Relaxed structures from a DFT study of the reaction N-H* + SiPh(OMe)3 → N-SiPh(OMe)2* + MeOH (first ligand exchange) on β-Si3N4(0001) with 6.0 NH2 and 6.0 NH per nm²

They can include metastable forms and reference structures, such as a clean host or a free molecule. Learned potentials proposed many of the starting structures, and made any amorphous part.

A slab (C9H59N69O3Si46), relaxed in r2SCAN+rVV10 with the first 60 atoms held:
186
Lattice="13.1581 0 0 -6.5791 11.3953 0 0 0 27.5" pbc="T T F"
H 10.907 0.976 6
H 6.859 1.361 6
H 1.971 1.461 6
H 4.328 4.775 6
H 0.28 5.159 6
H 8.55 5.26 6
H -2.251 8.573 6
H 6.859 8.958 6
H 1.971 9.058 6
H 4.546 1.866 6.36
H -0.657 2.727 6.36
H 9.269 3.005 6.359
H -2.033 5.664 6.36
H 5.922 6.525 6.36
H 2.689 6.803 6.359
H 4.546 9.463 6.36
H -0.657 10.323 6.36
H -3.89 10.602 6.359
N 8.772 0 7.197
Si 10.487 0.212 7.197
Si 7.731 1.379 7.197
Si 1.52 2.207 7.197
N -0.203 2.392 7.197
N 4.609 2.426 7.197
N 8.752 2.779 7.197
N 2.193 3.798 7.197
Si 3.908 4.011 7.197
Si 1.152 5.177 7.197
Si 8.099 6.006 7.197
N -1.97 6.225 7.197
N 6.376 6.191 7.197
N 2.173 6.577 7.197
N -4.386 7.597 7.197
Si -2.672 7.809 7.197
Si 7.731 8.975 7.197
Si 1.52 9.804 7.197
N -0.203 9.989 7.197
N 4.609 10.023 7.197
N -4.406 10.375 7.197
N 4.386 0 8.649
N 10.985 1.02 8.649
N 1.97 1.372 8.649
N 6.783 1.406 8.649
Si 5.059 1.591 8.649
Si -1.152 2.42 8.649
Si 9.251 3.586 8.649
N -2.193 3.799 8.649
N 4.406 4.818 8.649
N 0.203 5.205 8.649
N 8.549 5.171 8.649
Si -1.52 5.389 8.649
Si 5.427 6.218 8.649
Si 2.672 7.384 8.649
N 4.386 7.597 8.649
N -2.173 8.617 8.649
N 1.97 8.969 8.649
N 6.782 9.003 8.649
Si 5.059 9.188 8.649
Si -1.152 10.017 8.649
Si -3.908 11.183 8.649
N 8.774 0.002 10.128
Si 10.494 0.201 10.101
Si 7.739 1.391 10.101
Si 1.507 2.208 10.101
N -0.218 2.392 10.093
N 4.619 2.414 10.093
N 8.76 2.793 10.095
N 2.194 3.798 10.127
Si 3.915 3.999 10.105
Si 1.159 5.186 10.102
Si 8.082 6.007 10.102
N -1.962 6.211 10.095
N 6.357 6.191 10.098
N 2.181 6.591 10.098
N 8.771 7.597 10.13
Si -2.666 7.796 10.1
Si 7.738 8.987 10.101
Si 1.507 9.808 10.1
N -0.217 9.988 10.093
N 4.618 10.009 10.096
N -4.399 10.389 10.095
N 10.99 1.005 11.555
N 1.953 1.377 11.555
N 6.797 1.416 11.554
Si 5.077 1.585 11.552
Si -1.161 2.41 11.555
Si 9.247 3.603 11.557
N -2.193 3.799 11.65
N 4.408 4.799 11.562
N 0.217 5.211 11.554
N 8.53 5.176 11.556
Si -1.501 5.386 11.557
Si 5.411 6.202 11.562
Si 2.663 7.404 11.556
N -2.17 8.6 11.552
N 1.959 8.982 11.554
N 6.795 9.017 11.558
Si 5.075 9.185 11.557
Si -1.164 10.004 11.552
Si -3.911 11.2 11.556
N -2.192 11.394 11.644
N 4.383 7.597 11.662
N -0.157 2.415 12.937
N 4.571 2.451 12.928
N 8.748 2.73 12.939
N 6.425 6.227 12.942
N -2.009 6.255 12.937
N 2.138 6.541 12.937
N -0.157 10.014 12.934
N 4.566 10.055 12.94
N -4.402 10.325 12.939
Si 10.477 0.234 13.018
Si 7.721 1.367 13.02
Si 1.54 2.21 13.018
Si 3.897 4.014 13.035
Si 1.135 5.157 13.025
Si 8.122 6.009 13.019
Si -2.676 7.825 13.016
Si 7.731 8.962 13.015
Si 1.535 9.812 13.015
N 8.773 0.005 13.182
N 2.19 3.802 13.173
N -4.382 7.599 13.182
H 4.197 1.823 13.638
H 9.499 2.695 13.627
H -0.496 3.096 13.615
H -2.396 5.624 13.636
H 6.104 6.927 13.61
H 4.141 9.423 13.617
H -3.646 10.282 13.622
H -0.506 10.679 13.624
H 2.788 6.656 13.705
N 10.916 1.134 14.428
N 6.724 1.296 14.433
N 2.097 1.383 14.429
N 0.152 5.067 14.436
N 8.68 5.181 14.432
N -2.236 8.73 14.421
N 6.728 8.901 14.432
N 2.096 9.003 14.439
N 4.406 4.736 14.509
H 5.323 5.161 14.508
H -1.249 8.907 14.549
H 6.085 9.674 14.548
H 1.775 0.438 14.576
H 11.894 1.346 14.566
H 6.082 2.06 14.593
H 8.342 4.241 14.582
H -0.49 5.814 14.651
H 1.722 8.098 14.684
H 3.743 5.292 15.03
H 10.475 0.825 15.282
H 7.226 1.053 15.276
H 2.051 1.935 15.274
H 0.613 4.711 15.263
H 8.627 5.734 15.276
H -2.633 8.358 15.273
H 7.256 8.737 15.279
H 2.115 9.603 15.253
H 4.421 7.803 15.614
O 2.866 6.727 16.385
H 3.413 3.44 16.477
C 4.149 7.331 16.557
H 4.899 6.578 16.812
O 1.763 4.417 17.284
H 4.12 8.082 17.349
C 2.836 3.48 17.404
Si 1.95 6.02 17.53
C 0.237 6.716 17.544
H 0.918 8.762 17.517
H 2.401 2.503 17.619
H -0.782 4.821 17.573
C -0.898 5.899 17.607
C 0.055 8.105 17.575
H -3.037 5.8 17.748
C -2.17 6.45 17.704
C -2.328 7.831 17.749
C -1.214 8.661 17.678
H -1.337 9.737 17.687
H -3.319 8.264 17.83
H 3.507 3.753 18.225
O 2.745 6.307 18.933
H 2.142 4.781 20.218
C 2.231 5.872 20.184
H 1.247 6.308 20.38
H 2.922 6.193 20.964

A slab (C9H59N69O3Si46), relaxed in r2SCAN+rVV10 with the first 60 atoms held:
186
Lattice="13.1581 0 0 -6.5791 11.3953 0 0 0 27.5" pbc="T T F"
H 10.907 0.976 6
H 6.859 1.361 6
H 1.971 1.461 6
H 4.328 4.775 6
H 0.28 5.159 6
H 8.55 5.26 6
H -2.251 8.573 6
H 6.859 8.958 6
H 1.971 9.058 6
H 4.546 1.866 6.36
H -0.657 2.727 6.36
H 9.269 3.005 6.359
H -2.033 5.664 6.36
H 5.922 6.525 6.36
H 2.689 6.803 6.359
H 4.546 9.463 6.36
H -0.657 10.323 6.36
H -3.89 10.602 6.359
N 8.772 0 7.197
Si 10.487 0.212 7.197
Si 7.731 1.379 7.197
Si 1.52 2.207 7.197
N -0.203 2.392 7.197
N 4.609 2.426 7.197
N 8.752 2.779 7.197
N 2.193 3.798 7.197
Si 3.908 4.011 7.197
Si 1.152 5.177 7.197
Si 8.099 6.006 7.197
N -1.97 6.225 7.197
N 6.376 6.191 7.197
N 2.173 6.577 7.197
N -4.386 7.597 7.197
Si -2.672 7.809 7.197
Si 7.731 8.975 7.197
Si 1.52 9.804 7.197
N -0.203 9.989 7.197
N 4.609 10.023 7.197
N -4.406 10.375 7.197
N 4.386 0 8.649
N 10.985 1.02 8.649
N 1.97 1.372 8.649
N 6.783 1.406 8.649
Si 5.059 1.591 8.649
Si -1.152 2.42 8.649
Si 9.251 3.586 8.649
N -2.193 3.799 8.649
N 4.406 4.818 8.649
N 0.203 5.205 8.649
N 8.549 5.171 8.649
Si -1.52 5.389 8.649
Si 5.427 6.218 8.649
Si 2.672 7.384 8.649
N 4.386 7.597 8.649
N -2.173 8.617 8.649
N 1.97 8.969 8.649
N 6.782 9.003 8.649
Si 5.059 9.188 8.649
Si -1.152 10.017 8.649
Si -3.908 11.183 8.649
N 8.773 0.001 10.13
Si 10.494 0.2 10.102
Si 7.738 1.391 10.102
Si 1.506 2.208 10.101
N -0.219 2.391 10.094
N 4.618 2.413 10.095
N 8.76 2.792 10.095
N 2.194 3.798 10.128
Si 3.914 3.999 10.102
Si 1.16 5.188 10.1
Si 8.085 6.006 10.102
N -1.963 6.212 10.094
N 6.36 6.191 10.096
N 2.181 6.591 10.095
N -4.387 7.597 10.131
Si -2.666 7.797 10.101
Si 7.738 8.987 10.102
Si 1.506 9.806 10.101
N -0.219 9.99 10.094
N 4.618 10.009 10.096
N -4.399 10.389 10.095
N 10.991 1.003 11.556
N 1.952 1.375 11.555
N 6.795 1.42 11.557
Si 5.075 1.589 11.558
Si -1.162 2.409 11.556
Si 9.247 3.602 11.556
N -2.193 3.798 11.648
N 4.41 4.8 11.555
N 0.214 5.215 11.551
N 8.534 5.175 11.556
Si -1.504 5.385 11.555
Si 5.415 6.204 11.559
Si 2.665 7.401 11.557
N -2.169 8.602 11.554
N 1.954 8.976 11.555
N 6.795 9.015 11.559
Si 5.075 9.183 11.558
Si -1.163 10.007 11.555
Si -3.911 11.198 11.557
N 4.386 0.002 11.65
N 4.386 7.596 11.656
N -0.158 2.419 12.939
N 4.568 2.458 12.941
N 8.752 2.728 12.939
N 6.427 6.212 12.938
N -2.01 6.252 12.936
N 2.163 6.527 12.937
N -0.157 10.019 12.935
N 4.564 10.049 12.942
N -4.402 10.321 12.941
Si 10.477 0.228 13.017
Si 7.724 1.364 13.019
Si 1.538 2.212 13.015
Si 3.895 4.028 13.022
Si 1.139 5.161 13.016
Si 8.121 6.006 13.02
Si -2.675 7.823 13.017
Si 7.728 8.956 13.018
Si 1.536 9.807 13.018
N 8.773 0.002 13.182
N 2.191 3.8 13.171
N -4.381 7.596 13.184
H 4.155 1.826 13.626
H 9.506 2.688 13.624
H -0.491 3.107 13.616
H -2.405 5.62 13.632
H 2.918 6.484 13.621
H 6.082 6.876 13.63
H 4.128 9.418 13.614
H -3.643 10.271 13.62
H -0.501 10.685 13.625
N 10.919 1.128 14.429
N 6.726 1.297 14.431
N 2.096 1.381 14.427
N 4.319 4.927 14.427
N 0.153 5.07 14.431
N 8.682 5.179 14.432
N -2.233 8.722 14.428
N 6.729 8.892 14.437
N 2.103 8.982 14.423
H 11.901 1.336 14.549
H -1.245 8.905 14.547
H 6.066 9.647 14.548
H 1.783 0.428 14.552
H 6.063 2.049 14.562
H 8.36 4.234 14.584
H 5.289 5.12 14.626
H -0.492 5.827 14.61
H 1.791 8.037 14.591
H 10.506 0.779 15.283
H 7.232 1.096 15.282
H 2 1.92 15.275
H 0.693 4.849 15.258
H 3.756 4.784 15.254
H 8.653 5.729 15.279
H -2.616 8.329 15.277
H 7.261 8.744 15.285
H 2.07 9.519 15.278
H 4.269 7.478 15.612
C 4.092 7.526 16.687
H 3.373 2.997 16.863
O 2.315 4.75 16.907
O 2.694 7.404 16.944
H 4.431 8.496 17.058
H 4.666 6.736 17.182
H 1.731 2.865 17.533
C 2.628 3.49 17.491
H -0.463 4.482 17.537
H -2.865 4.992 17.567
C -0.784 5.517 17.613
C -2.144 5.799 17.629
Si 1.979 6.149 17.68
C 0.17 6.541 17.662
C -2.576 7.118 17.711
H -3.637 7.343 17.729
C -0.287 7.864 17.729
H 0.431 8.677 17.742
C -1.646 8.151 17.762
H -1.982 9.181 17.806
H 3.026 3.61 18.5
O 2.553 5.923 19.198
H 2.961 7.84 19.899
C 2.439 6.925 20.196
H 1.39 7.167 20.394
H 2.891 6.544 21.112

A slab (C9H59N69O3Si46), relaxed in r2SCAN+rVV10 with the first 60 atoms held:
186
Lattice="13.1581 0 0 -6.5791 11.3953 0 0 0 27.5" pbc="T T F"
H 10.907 0.976 6
H 6.859 1.361 6
H 1.971 1.461 6
H 4.328 4.775 6
H 0.28 5.159 6
H 8.55 5.26 6
H -2.251 8.573 6
H 6.859 8.958 6
H 1.971 9.058 6
H 4.546 1.866 6.36
H -0.657 2.727 6.36
H 9.269 3.005 6.359
H -2.033 5.664 6.36
H 5.922 6.525 6.36
H 2.689 6.803 6.359
H 4.546 9.463 6.36
H -0.657 10.323 6.36
H -3.89 10.602 6.359
N 8.772 0 7.197
Si 10.487 0.212 7.197
Si 7.731 1.379 7.197
Si 1.52 2.207 7.197
N -0.203 2.392 7.197
N 4.609 2.426 7.197
N 8.752 2.779 7.197
N 2.193 3.798 7.197
Si 3.908 4.011 7.197
Si 1.152 5.177 7.197
Si 8.099 6.006 7.197
N -1.97 6.225 7.197
N 6.376 6.191 7.197
N 2.173 6.577 7.197
N -4.386 7.597 7.197
Si -2.672 7.809 7.197
Si 7.731 8.975 7.197
Si 1.52 9.804 7.197
N -0.203 9.989 7.197
N 4.609 10.023 7.197
N -4.406 10.375 7.197
N 4.386 0 8.649
N 10.985 1.02 8.649
N 1.97 1.372 8.649
N 6.783 1.406 8.649
Si 5.059 1.591 8.649
Si -1.152 2.42 8.649
Si 9.251 3.586 8.649
N -2.193 3.799 8.649
N 4.406 4.818 8.649
N 0.203 5.205 8.649
N 8.549 5.171 8.649
Si -1.52 5.389 8.649
Si 5.427 6.218 8.649
Si 2.672 7.384 8.649
N 4.386 7.597 8.649
N -2.173 8.617 8.649
N 1.97 8.969 8.649
N 6.782 9.003 8.649
Si 5.059 9.188 8.649
Si -1.152 10.017 8.649
Si -3.908 11.183 8.649
N 8.771 0 10.129
Si 10.492 0.199 10.099
Si 7.738 1.39 10.102
Si 1.506 2.208 10.101
N -0.218 2.392 10.094
N 4.616 2.412 10.095
N 8.76 2.792 10.093
N 2.193 3.798 10.133
Si 3.914 3.998 10.102
Si 1.159 5.189 10.102
Si 8.085 6.007 10.102
N -1.961 6.212 10.094
N 6.36 6.189 10.095
N 2.18 6.591 10.095
N -4.386 7.597 10.131
Si -2.664 7.798 10.103
Si 7.738 8.987 10.102
Si 1.505 9.804 10.103
N -0.22 9.989 10.097
N 4.617 10.009 10.094
N -4.399 10.389 10.095
N 10.991 1.002 11.551
N 1.952 1.376 11.557
N 6.795 1.423 11.555
Si 5.076 1.587 11.557
Si -1.164 2.407 11.553
Si 9.248 3.602 11.554
N -2.192 3.798 11.644
N 4.409 4.801 11.558
N 0.216 5.218 11.557
N 8.532 5.174 11.555
Si -1.504 5.384 11.554
Si 5.415 6.206 11.557
Si 2.666 7.402 11.557
N 4.385 7.596 11.649
N -2.167 8.598 11.559
N 1.95 8.975 11.558
N 6.793 9.014 11.555
Si 5.073 9.183 11.556
Si -1.162 10.005 11.561
Si -3.912 11.198 11.556
N 4.386 0 11.653
N -0.159 2.421 12.935
N 4.557 2.454 12.936
N 8.757 2.73 12.936
N -2.018 6.244 12.937
N 6.419 6.212 12.94
N 2.176 6.521 12.938
N -0.158 10.02 12.944
N 4.561 10.049 12.936
N -4.406 10.318 12.937
Si 10.476 0.227 13.012
Si 7.726 1.369 13.019
Si 1.534 2.21 13.017
Si 3.895 4.025 13.02
Si 1.143 5.162 13.02
Si 8.114 6.002 13.019
Si -2.681 7.817 13.019
Si 7.722 8.954 13.017
Si 1.538 9.81 13.024
N 8.772 0.006 13.18
N 2.19 3.799 13.189
N 8.771 7.592 13.181
H 4.161 1.82 13.628
H 9.508 2.691 13.624
H -0.507 3.088 13.622
H -2.434 5.611 13.619
H 2.934 6.478 13.619
H 6.081 6.889 13.623
H 4.133 9.42 13.617
H -3.64 10.254 13.606
H -0.495 10.69 13.635
N 10.924 1.127 14.417
N 6.724 1.322 14.421
N 2.08 1.371 14.432
N 4.333 4.923 14.435
N 0.142 5.1 14.432
N 8.673 5.177 14.435
N -2.252 8.711 14.428
N 6.722 8.885 14.425
N 2.109 8.978 14.425
H 1.747 0.422 14.542
H 6.088 2.097 14.546
H 1.804 8.02 14.526
H 11.907 1.298 14.569
H 8.354 4.229 14.585
H 5.315 5.115 14.575
H -0.524 5.85 14.554
H -1.292 8.973 14.594
H 6.042 9.622 14.551
H 10.456 0.819 15.257
H 7.222 1.119 15.278
H 1.966 1.901 15.286
H 3.898 4.585 15.283
H 0.648 4.909 15.287
H 8.594 5.727 15.279
H -2.701 8.418 15.284
H 7.214 8.681 15.283
H 1.993 9.488 15.292
H -2.669 10.921 15.626
H 4.785 0.886 16.327
H 0.289 7.894 16.529
C -2.118 11.252 16.503
O -0.997 10.387 16.662
H 10.53 2.287 17.038
H 9.488 0.043 17.217
H 1.879 7.498 17.214
C 9.493 2.19 17.333
C 8.904 0.933 17.429
C 0.946 8.033 17.392
H -2.764 11.213 17.386
H 9.203 4.308 17.509
C 8.744 3.33 17.598
O 1.261 9.412 17.571
C 7.561 0.792 17.799
Si 0.12 10.548 17.829
C 7.413 3.213 17.979
C 6.831 1.956 18.086
H 6.829 4.101 18.194
H 0.46 7.625 18.282
H 5.793 1.879 18.395
O -0.679 10.347 19.242
C -0.05 10.507 20.505
H 6.965 0.111 20.607
H 0.741 9.765 20.651
H -0.805 10.371 21.278

A slab (C9H59N69O3Si46), relaxed in r2SCAN+rVV10 with the first 60 atoms held:
186
Lattice="13.1581 0 0 -6.5791 11.3953 0 0 0 27.5" pbc="T T F"
H 10.907 0.976 6
H 6.859 1.361 6
H 1.971 1.461 6
H 4.328 4.775 6
H 0.28 5.159 6
H 8.55 5.26 6
H -2.251 8.573 6
H 6.859 8.958 6
H 1.971 9.058 6
H 4.546 1.866 6.36
H -0.657 2.727 6.36
H 9.268 3.005 6.359
H -2.033 5.664 6.36
H 5.922 6.525 6.36
H 2.69 6.803 6.359
H 4.546 9.463 6.36
H -0.657 10.323 6.36
H -3.89 10.602 6.359
N 8.772 0 7.197
Si 10.487 0.212 7.197
Si 7.731 1.378 7.197
Si 1.52 2.207 7.197
N -0.203 2.392 7.197
N 4.609 2.426 7.197
N 8.752 2.779 7.197
N 2.193 3.798 7.197
Si 3.908 4.011 7.197
Si 1.152 5.177 7.197
Si 8.099 6.006 7.197
N -1.97 6.225 7.197
N 6.376 6.19 7.197
N 2.173 6.577 7.197
N -4.386 7.597 7.197
Si -2.672 7.809 7.197
Si 7.731 8.975 7.197
Si 1.52 9.804 7.197
N -0.203 9.989 7.197
N 4.609 10.023 7.197
N -4.406 10.375 7.197
N 4.386 0 8.649
N 10.985 1.02 8.649
N 1.97 1.372 8.649
N 6.782 1.406 8.649
Si 5.059 1.591 8.649
Si -1.152 2.42 8.649
Si 9.251 3.586 8.649
N -2.193 3.798 8.649
N 4.406 4.818 8.649
N 0.203 5.205 8.649
N 8.549 5.171 8.649
Si -1.52 5.39 8.649
Si 5.427 6.218 8.649
Si 2.672 7.384 8.649
N 4.386 7.597 8.649
N -2.173 8.617 8.649
N 1.97 8.969 8.649
N 6.782 9.003 8.649
Si 5.059 9.188 8.649
Si -1.152 10.017 8.649
Si -3.908 11.183 8.649
N 8.772 0.001 10.129
Si 10.493 0.201 10.102
Si 7.737 1.391 10.104
Si 1.506 2.208 10.102
N -0.218 2.393 10.094
N 4.617 2.413 10.095
N 8.759 2.793 10.095
N 2.193 3.798 10.133
Si 3.914 3.998 10.103
Si 1.159 5.188 10.102
Si 8.085 6.005 10.102
N -1.963 6.212 10.095
N 6.36 6.19 10.096
N 2.181 6.59 10.095
N -4.387 7.597 10.132
Si -2.665 7.798 10.101
Si 7.738 8.987 10.102
Si 1.506 9.806 10.101
N -0.219 9.989 10.095
N 4.617 10.01 10.095
N -4.399 10.389 10.095
N 10.993 1.003 11.554
N 1.951 1.376 11.558
N 6.795 1.421 11.559
Si 5.076 1.587 11.557
Si -1.163 2.409 11.554
Si 9.245 3.599 11.558
N -2.194 3.799 11.648
N 4.41 4.802 11.557
N 0.215 5.218 11.557
N 8.53 5.173 11.558
Si -1.505 5.385 11.556
Si 5.415 6.207 11.557
Si 2.665 7.402 11.556
N 4.385 7.597 11.649
N -2.169 8.6 11.554
N 1.953 8.975 11.553
N 6.794 9.017 11.557
Si 5.073 9.184 11.557
Si -1.161 10.005 11.558
Si -3.911 11.199 11.557
N 4.387 0 11.65
N -0.157 2.43 12.935
N 4.554 2.454 12.935
N 8.756 2.722 12.941
N 6.421 6.219 12.939
N -2.016 6.25 12.938
N 2.169 6.527 12.936
N -0.157 10.01 12.941
N 4.559 10.047 12.94
N -4.402 10.32 12.939
Si 10.477 0.23 13.019
Si 7.722 1.359 13.027
Si 1.536 2.212 13.018
Si 3.895 4.028 13.02
Si 1.143 5.165 13.02
Si 8.115 6.007 13.018
Si -2.68 7.823 13.015
Si 7.726 8.958 13.015
Si 1.539 9.804 13.019
N 2.19 3.802 13.188
N -4.385 7.595 13.184
N 2.194 11.394 13.177
H 4.143 1.82 13.62
H 9.518 2.666 13.617
H -0.497 3.109 13.615
H -2.425 5.619 13.625
H 2.912 6.506 13.633
H 6.08 6.894 13.622
H 4.12 9.413 13.609
H -3.64 10.268 13.616
H -0.494 10.685 13.627
N 10.926 1.127 14.425
N 6.716 1.293 14.425
N 2.09 1.376 14.428
N 4.339 4.923 14.433
N 0.145 5.103 14.435
N 8.669 5.17 14.431
N -2.248 8.726 14.424
N 6.719 8.895 14.424
N 2.107 8.976 14.427
H 1.783 0.421 14.545
H 11.909 1.349 14.51
H 6.037 2.031 14.54
H 8.354 4.216 14.542
H 6.043 9.641 14.518
H 5.322 5.118 14.564
H -0.505 5.864 14.572
H 1.733 8.055 14.604
H -1.27 8.929 14.576
H 10.568 0.704 15.274
H 7.183 1.08 15.297
H 1.997 1.905 15.284
H 3.912 4.584 15.284
H 0.657 4.902 15.283
H 8.562 5.699 15.286
H -2.677 8.384 15.272
H 7.227 8.741 15.284
H 2.083 9.551 15.259
H 9.371 2.39 16.258
H 4.268 9.06 16.395
H 5.35 10.436 16.691
O 3.351 10.862 16.805
C 4.425 9.951 17.009
H 8.047 3.242 17.086
C 8.769 2.429 17.17
O 8.037 1.215 17.343
H -2.622 9.669 17.498
H -0.842 11.369 17.506
C -1.589 9.362 17.608
C -0.584 10.322 17.617
H -2.047 7.263 17.702
C -1.266 8.014 17.718
C 0.064 7.627 17.84
C 0.759 9.953 17.754
Si 2.121 11.202 17.815
H 0.319 6.576 17.915
C 1.064 8.589 17.865
H 9.424 2.618 18.026
H 2.098 8.27 17.963
H 4.517 9.674 18.062
O 2.802 11.275 19.301
C 8.613 0.029 20.487
H 8.141 1.015 20.527
H 1.255 10.659 20.554
H 2.705 11.322 21.339

A slab (C8H55N69O2Si46), relaxed in r2SCAN+rVV10 with the first 60 atoms held:
180
Lattice="13.1581 0 0 -6.5791 11.3953 0 0 0 27.5" pbc="T T F"
H 10.907 0.976 6
H 6.859 1.361 6
H 1.971 1.461 6
H 4.328 4.775 6
H 0.28 5.159 6
H 8.55 5.26 6
H -2.251 8.573 6
H 6.859 8.958 6
H 1.971 9.058 6
H 4.546 1.866 6.36
H -0.657 2.727 6.36
H 9.269 3.005 6.359
H -2.033 5.664 6.36
H 5.922 6.525 6.36
H 2.689 6.803 6.359
H 4.546 9.463 6.36
H -0.657 10.323 6.36
H -3.89 10.602 6.359
N 8.772 0 7.197
Si 10.487 0.212 7.197
Si 7.731 1.379 7.197
Si 1.52 2.207 7.197
N -0.203 2.392 7.197
N 4.609 2.426 7.197
N 8.752 2.779 7.197
N 2.193 3.798 7.197
Si 3.908 4.011 7.197
Si 1.152 5.177 7.197
Si 8.099 6.006 7.197
N -1.97 6.225 7.197
N 6.376 6.191 7.197
N 2.173 6.577 7.197
N -4.386 7.597 7.197
Si -2.672 7.809 7.197
Si 7.731 8.975 7.197
Si 1.52 9.804 7.197
N -0.203 9.989 7.197
N 4.609 10.023 7.197
N -4.406 10.375 7.197
N 4.386 0 8.649
N 10.985 1.02 8.649
N 1.97 1.372 8.649
N 6.783 1.406 8.649
Si 5.059 1.591 8.649
Si -1.152 2.42 8.649
Si 9.251 3.586 8.649
N -2.193 3.799 8.649
N 4.406 4.818 8.649
N 0.203 5.205 8.649
N 8.549 5.171 8.649
Si -1.52 5.389 8.649
Si 5.427 6.218 8.649
Si 2.672 7.384 8.649
N 4.386 7.597 8.649
N -2.173 8.617 8.649
N 1.97 8.969 8.649
N 6.782 9.003 8.649
Si 5.059 9.188 8.649
Si -1.152 10.017 8.649
Si -3.908 11.183 8.649
Si 10.492 0.2 10.103
Si 7.739 1.39 10.101
Si 1.505 2.209 10.102
N -0.219 2.392 10.095
N 4.616 2.413 10.093
N 8.761 2.792 10.095
N 2.193 3.799 10.13
Si 3.914 3.998 10.101
Si 1.159 5.189 10.102
Si 8.085 6.006 10.102
N -1.961 6.212 10.094
N 6.36 6.19 10.095
N 2.182 6.591 10.094
N -4.386 7.597 10.131
Si -2.665 7.797 10.101
Si 7.738 8.987 10.102
Si 1.505 9.803 10.104
N -0.219 9.988 10.093
N 4.617 10.009 10.096
N -4.4 10.389 10.094
N 2.193 11.393 10.129
N 4.383 0.003 11.64
N 10.991 1.001 11.557
N 1.949 1.377 11.556
N 6.795 1.424 11.554
Si 5.077 1.588 11.554
Si -1.163 2.406 11.558
Si 9.248 3.603 11.556
N -2.191 3.798 11.646
N 4.413 4.797 11.556
N 0.218 5.223 11.559
N 8.532 5.176 11.557
Si -1.503 5.384 11.555
Si 5.417 6.203 11.557
Si 2.67 7.4 11.553
N -2.169 8.599 11.556
N 1.942 8.968 11.566
N 6.796 9.018 11.558
Si 5.075 9.184 11.557
Si -1.169 10.009 11.551
Si -3.913 11.202 11.554
N 4.388 7.596 11.65
N -0.159 2.418 12.941
N 4.571 2.448 12.94
N 8.756 2.73 12.938
N -2.017 6.249 12.935
N 6.425 6.221 12.938
N 2.199 6.511 12.942
N -0.168 10.038 12.93
N 4.557 10.049 12.938
N -4.398 10.322 12.936
Si 10.474 0.232 13.024
Si 7.724 1.371 13.017
Si 1.535 2.207 13.022
Si 3.901 4.015 13.02
Si 1.146 5.156 13.022
Si 8.119 6.008 13.021
Si -2.679 7.822 13.019
Si 7.73 8.963 13.017
Si 1.522 9.826 13.021
N 8.769 0.005 13.164
N 2.195 3.795 13.179
N -4.385 7.598 13.186
H 4.169 1.816 13.63
H 9.508 2.681 13.626
H -0.506 3.08 13.634
H -2.422 5.616 13.624
H 2.995 6.391 13.574
H 6.078 6.888 13.625
H 4.18 9.418 13.64
H -3.643 10.286 13.621
H -0.517 10.712 13.611
H 1.855 7.919 14.181
N 10.896 1.116 14.443
N 6.746 1.298 14.44
N 2.1 1.377 14.429
N 4.33 4.928 14.413
N 0.154 5.107 14.435
N 8.679 5.18 14.43
N -2.222 8.71 14.43
N 1.965 8.913 14.419
N 6.733 8.921 14.436
H 1.779 0.431 14.574
H 11.874 1.316 14.59
H 6.103 2.059 14.609
H 8.373 4.23 14.579
H 5.298 5.157 14.577
H -0.503 5.865 14.559
H -1.23 8.856 14.561
H 6.112 9.71 14.558
H 10.469 0.696 15.262
H 7.28 1.069 15.269
H 2.048 1.92 15.28
H 3.84 4.725 15.273
H 0.671 4.938 15.288
H 8.655 5.722 15.282
H -2.641 8.361 15.282
H 7.259 8.745 15.282
H 4.735 8.167 15.857
H -0.722 10.538 15.923
Si 1.977 9.143 16.095
O 2.709 10.597 16.385
C 4.245 7.542 16.599
H 6.023 6.391 16.948
C 2.895 7.746 16.911
O 0.523 9.147 16.865
C -0.365 10.251 16.914
C 4.979 6.531 17.207
H 0.114 11.124 17.371
H -1.224 9.968 17.526
C 3.01 10.974 17.723
H 9.672 0.666 17.764
C 2.299 6.889 17.844
H 3.959 10.532 18.042
C 4.368 5.686 18.127
H 1.256 7.034 18.104
C 3.024 5.863 18.44
H 2.23 10.654 18.422
H 4.935 4.892 18.599
H 2.545 5.208 19.159
